Computed properties of Mg2TaN3 (C2/m)

The starting structure is a guess, made by putting other elements into another crystal's structure, and relaxing or resizing it with learned potentials.

Our DFT code relaxed the cell in r2SCAN, with our DFT code's soft PAW datasets, plane waves to 500 eV, Gaussian smearing of 0.02 eV. That geometry also served for the hybrid HSE06 (VASP) and the hybrid HISS+SOC (our DFT code). A copy was also relaxed with PBEsol (our DFT code).

Computing times, on virtual CPUs of a shared AMD EPYC server
Method | k-points | One run
r2SCAN (our DFT code) | 6×6×5 | 34 s on 1 CPU
r2SCAN (VASP) | 6×6×5 | not given
PBEsol (our DFT code) | 6×6×5 | 39 s on 1 CPU
r2SCAN+rVV10 (VASP) | 6×6×5 | not given
HISS+SOC (our DFT code) | 3×3×3 | 2.4 min on 2 CPUs
HSE06 (VASP) | 3×3×3 | not given
One run is the wall time to compute the 12-atom cell from scratch, at fixed geometry with those k-points, plus any analysis of its bands, orbitals and charges, which differs between methods. Semilocal runs correct the energies, forces and stresses of HISS+SOC (our DFT code) and HSE06 (VASP) for a coarse k-mesh, and a single run's time leaves them out.

HISS is a doubly range-separated hybrid on PBE, with exact exchange only at middle range. The HSE06 k-mesh is coarse, which can put its gap about 0.1 eV off.

data_Mg2TaN3
_symmetry_space_group_name_H-M 'C2/m'
_symmetry_Int_Tables_number 12
_cell_length_a 5.35
_cell_length_b 9.251
_cell_length_c 5.351
_cell_angle_alpha 90
_cell_angle_beta 109.64
_cell_angle_gamma 90
loop_
_atom_site_label
_atom_site_fract_x
_atom_site_fract_y
_atom_site_fract_z
N1 0.2308 0 0.7378
N2 0.2479 0.1742 0.2672
Mg1 0 0 0
Mg2 0 0.5 0.5
Mg3 0 0.3371 0
Ta1 0 0.168 0.5

Mg has 6 N at 2.16 to 2.27 Å; Ta has 6 N at 2.09 to 2.12 Å.

At 0 K, PBEsol finds no imaginary vibration at the zone centre.

Property | r2SCAN | HSE06 | PBEsol | HISS+SOC
Band gap (eV) | 1.54 | 2.12 | 1.11 | 2.65
Formation energy (eV/atom) | −1.321 | n/a | −1.209 | n/a
Volume per atom (Å³) | 10.39 | n/a | 10.34 | n/a
Bulk modulus (GPa) | n/a | n/a | 194 | n/a
Harmonic-mean electron mass (m_e) | 0.412 | 0.389 | 0.383 | 0.402
Harmonic-mean hole mass (m_e) | 0.52 | 0.49 | 0.50 | 0.52

In r2SCAN the gap is indirect; the valence edge is mainly N p; the conduction edge is mainly Ta d.